Relaxed crystal structures

Mg2HfO4 (P4122), relaxed in HSE06:
{"group": "P4_122", "cell": {"a": 6.153, "c": 8.65}, "sites": [["Mg", "4a", 0, 0.2301, 0], ["Hf", "4b", 0.5, 0.2287, 0], ["Mg", "4c", 0.2523, 0.2523, 0.375], ["O", "8d", 0.9881, 0.7472, 0.2581], ["O", "8d", 0.5221, 0.2544, 0.2403]]}
